Relaxed structures from a DFT study of H on O's site in a stack of amorphous Al2O3 between TiN(001) electrodes with 5.2 more O per nm²

They can include metastable forms and reference structures, such as a clean host or a free molecule. Learned potentials proposed many of the starting structures, and made any amorphous part.

A periodic cell (Al68HN65O113Ti65), relaxed in r2SCAN:
312
Lattice="10.79 0 0 0 10.79 0 0.1492 -0.0123 27.499" pbc="T T T"
N 0.966 0.54 0.13
N 5.145 1.318 0.15
N 9.298 2.18 0.129
N 2.666 2.981 0.137
N 6.8 3.821 0.144
N 0.16 4.612 0.103
Ti 2.313 5.03 0.07
N 4.319 5.465 0.088
N 8.478 6.352 0.115
Ti 10.612 6.848 0.088
Ti 8.059 8.489 0.065
N 7.62 10.461 0.141
N 1.83 7.158 0.231
N 5.937 7.957 0.192
N 10.111 8.842 0.181
N 3.488 9.613 0.2
N 8.87 4.237 2.139
N 9.702 0.102 2.194
Ti 0.976 0.535 2.22
N 3.07 0.915 2.201
Ti 5.142 1.341 2.209
N 7.211 1.748 2.204
Ti 9.294 2.133 2.215
N 0.581 2.577 2.162
Ti 2.687 2.973 2.22
N 4.728 3.401 2.225
Ti 6.76 3.797 2.215
Ti 0.176 4.609 2.184
N 2.243 5.059 2.18
Ti 4.326 5.467 2.236
N 6.383 5.897 2.165
Ti 8.448 6.323 2.193
N 10.539 6.736 2.187
N 3.897 7.552 2.223
Ti 5.926 7.978 2.224
N 8.038 8.402 2.179
N 1.409 9.237 2.219
Ti 3.485 9.639 2.237
N 5.552 10.052 2.209
Ti 7.624 10.487 2.235
Ti 1.859 7.16 2.251
Ti 10.123 8.865 2.258
Ti 9.712 0.1 4.33
N 0.99 0.505 4.324
Ti 3.067 0.907 4.341
N 5.143 1.328 4.323
Ti 7.216 1.749 4.348
N 9.294 2.16 4.314
Ti 0.581 2.579 4.314
N 2.65 2.99 4.319
N 6.797 3.822 4.323
N 0.162 4.654 4.302
Ti 2.231 5.069 4.309
N 4.311 5.479 4.345
Ti 6.386 5.89 4.316
N 8.459 6.318 4.312
Ti 10.532 6.73 4.292
N 1.819 7.145 4.343
N 5.969 7.974 4.333
Ti 8.044 8.391 4.313
N 10.119 8.81 4.349
Ti 1.404 9.217 4.33
N 3.479 9.63 4.334
Ti 5.551 10.05 4.349
N 7.633 10.467 4.336
Ti 4.733 3.401 4.37
Ti 8.877 4.242 4.353
Ti 3.891 7.562 4.368
Ti 0.987 0.49 6.444
Ti 5.144 1.306 6.422
Ti 9.335 2.115 6.414
N 0.577 2.581 6.44
Ti 2.625 2.979 6.417
Ti 6.784 3.831 6.441
Ti 0.181 4.671 6.407
Ti 8.487 6.377 6.414
N 10.524 6.734 6.438
Ti 5.994 7.979 6.427
Ti 3.471 9.623 6.42
Ti 7.654 10.445 6.432
N 9.715 0.082 6.469
N 3.064 0.905 6.478
N 7.228 1.744 6.484
N 4.716 3.401 6.486
N 8.883 4.241 6.466
N 2.225 5.072 6.474
Ti 4.288 5.495 6.465
N 6.392 5.901 6.48
Ti 1.765 7.15 6.451
N 3.893 7.56 6.497
N 8.05 8.399 6.495
Ti 10.113 8.814 6.463
N 1.398 9.215 6.47
N 5.562 10.043 6.48
Ti 8.923 4.225 8.425
N 1.031 0.49 8.478
N 5.134 1.323 8.489
N 9.319 2.187 8.494
N 2.651 2.973 8.468
N 6.836 3.824 8.536
N 4.302 5.493 8.522
N 8.452 6.327 8.524
N 1.769 7.13 8.48
N 5.997 7.969 8.514
N 3.483 9.62 8.504
Ti 7.263 1.705 8.648
Ti 4.628 3.316 8.583
N 0.137 4.681 8.564
Ti 3.921 7.609 8.645
N 10.092 8.798 8.55
N 7.651 10.478 8.553
Ti 3.057 0.857 8.696
Ti 2.133 5.121 8.708
Ti 6.469 5.942 8.681
Ti 5.55 10.053 8.739
Ti 0.614 2.577 8.842
Ti 8.009 8.457 8.849
Ti 1.402 9.18 8.817
Ti 9.78 0.106 8.887
Ti 10.424 6.76 9.004
O 7.207 2.044 10.471
O 4.73 3.585 10.479
O 2.453 5.185 10.502
O 6.245 5.567 10.489
O 3.902 7.319 10.521
O 1.558 8.975 10.528
O 5.528 9.958 10.549
O 10.043 0.176 10.567
O 3.154 0.894 10.607
O 0.81 2.52 10.551
Al 4.34 5.524 10.69
O 10.094 6.865 10.739
Al 6.524 3.738 10.777
O 7.893 8.55 10.797
H 8.429 4.456 10.94
Al 2.641 8.091 11.573
Al 4.383 0.135 11.736
Al 2.057 1.881 11.693
Al 9.244 7.994 11.83
Al 6.85 9.67 11.921
Al 7.318 1.515 12.211
Al 1.861 5.009 12.234
O 2.643 3.413 12.314
Al 9.311 4.084 12.277
Al 10.143 0.062 12.378
O 4.459 5.259 12.442
O 3.594 9.379 12.359
O 8.285 10.717 12.353
O 5.983 0.364 12.527
O 8.969 2.366 12.502
O 6.311 3.134 12.492
O 0.131 4.629 12.542
O 10.446 9.089 12.549
O 1.982 6.789 12.57
O 1.058 0.88 12.742
Al 4.441 3.348 12.704
O 3.954 1.482 12.932
O 6.06 8.599 13.22
O 8.628 7.759 13.512
Al 4.405 8.783 13.806
O 8.931 4.322 14.109
Al 4.864 5.676 14.131
Al 9.323 2.309 14.232
Al 10.433 8.328 14.175
O 10.026 0.556 14.256
O 1.954 4.96 14.386
O 6.574 6.121 14.439
O 3.866 7.183 14.383
O 1.482 8.622 14.431
Al 1.019 1.307 14.511
O 4.473 3.93 14.483
Al 0.109 4.652 14.451
O 10.713 6.545 14.478
Al 1.983 6.856 14.462
Al 7.126 7.969 14.505
O 0.134 2.846 14.646
Al 4.016 1.078 14.676
O 2.603 2.093 14.949
O 3.843 10.084 14.921
O 8.009 1.582 15.097
Al 7.822 5.166 15.238
O 7.412 9.686 15.323
Al 2.923 3.782 15.355
Al 8.863 10.669 15.443
O 9.884 9.079 15.703
Al 2.275 9.551 15.659
O 1.357 0.212 15.895
O 5.193 1.51 15.922
Al 6.743 2.28 15.999
O 7.018 3.977 16.237
O 1.528 6.84 16.239
O 6.077 7.921 16.173
O 8.681 6.33 16.296
Al 10.54 6.473 16.301
O 10.679 4.713 16.364
O 4.296 5.497 16.571
Al 6.873 9.319 16.971
O 2.341 3.705 17.08
Al 5.414 6.645 17.158
O 2.798 8.822 17.204
O 8.902 0.098 17.278
Al 0.604 3.637 17.54
Al 9.794 9.24 17.51
O 10.798 1.968 17.565
Al 1.32 0.704 17.654
O 6.949 1.911 17.747
O 3.278 0.875 17.824
Al 5.082 1.426 17.828
Al 1.717 7.447 17.844
O 10.508 7.469 17.863
O 8.126 8.492 17.943
Al 3.587 4.69 17.983
Al 8.255 6.719 17.991
O 0.569 9.887 18.023
O 5.649 10.197 17.968
O 6.72 5.833 18.107
O 4.866 3.327 18.186
Al 6.858 3.848 18.151
Al 4.135 9.241 18.222
Al 9.001 1.676 18.282
O 8.718 3.536 18.372
O 2.318 5.907 18.538
O 4.722 7.583 18.5
O 0.364 3.962 19.342
O 9.165 6.154 19.463
O 1.458 0.726 19.553
Al 3.19 1.019 19.622
O 1.416 7.886 19.645
Al 9.437 4.401 19.709
O 5.021 1.263 19.757
O 4.299 5.266 19.795
Al 0.928 9.796 19.79
O 3.725 9.902 19.822
O 6.618 3.787 19.91
Al 10.425 7.427 19.896
O 9.189 1.239 20.044
O 9.967 9.217 20.049
Al 5.258 6.892 20.109
O 3.056 2.772 20.187
Al 4.862 3.325 20.154
Al 2.736 6.286 20.211
Al 5.633 10.305 20.269
O 6.193 8.522 20.381
Al 1.519 3.473 20.648
Al 8.817 10.339 21.009
O 3.74 7.47 21.099
O 7.088 0.16 21.191
O 1.846 5.139 21.229
O 8.9 3.897 21.332
O 6.532 6.199 21.262
O 1.652 9.792 21.428
Al 6.897 4.388 21.541
O 10.626 6.857 21.636
Al 3.371 9.174 21.63
Al 9.628 2.117 21.659
Al 6.962 7.848 21.815
O 0.547 2.663 21.867
O 5.338 3.451 21.932
O 4.883 10.095 21.947
O 8.482 8.694 22.023
O 9.884 0.321 22.247
Al 0.911 5.765 22.55
Al 6.024 0.399 22.702
Al 0.651 10.448 22.747
Al 9.735 7.796 22.873
O 7.275 4.638 23.285
O 4.71 1.371 23.443
O 9.017 2.444 23.401
O 2.75 3.501 23.449
O 1.619 0.914 23.536
Al 4.49 3.32 23.545
O 6.408 7.737 23.511
O 0.218 8.868 23.495
O 3.022 9.431 23.478
Al 1.233 2.705 23.636
Al 9.001 4.319 23.642
O 10.914 4.568 23.616
O 1.992 6.723 23.57
O 9.006 6.447 23.725
O 4.672 5.289 23.794
O 7.33 10.626 23.805
Al 3.291 0.374 23.995
Al 6.271 5.951 23.984
Al 1.816 8.368 24.23
Al 8.518 1.075 24.449
Al 3.234 5.868 24.564
Al 6.946 9.046 24.64
O 0.683 2.873 25.444
O 4.873 3.315 25.401
O 9.712 0.253 25.457
O 9.186 4.518 25.524
Al 0.332 4.754 25.509
Al 8.744 6.477 25.518
O 3.767 7.302 25.507
O 7.436 1.817 25.613
O 6.902 6.019 25.623
O 8.228 8.293 25.614
O 5.664 9.714 25.612
O 3.252 0.759 25.674
O 2.135 5.086 25.69
O 10.623 6.55 25.749
O 1.564 9.103 25.75
Ti 4.887 3.361 27.11
Ti 9.855 0.102 27.214
Ti 7.328 1.712 27.339
Ti 0.75 2.511 27.287
Ti 3.985 7.542 27.257
Ti 3.236 0.906 27.383
Ti 5.646 9.994 27.351
Ti 8.961 4.133 27.495
Ti 6.476 5.908 27.482
Ti 1.559 9.257 27.465
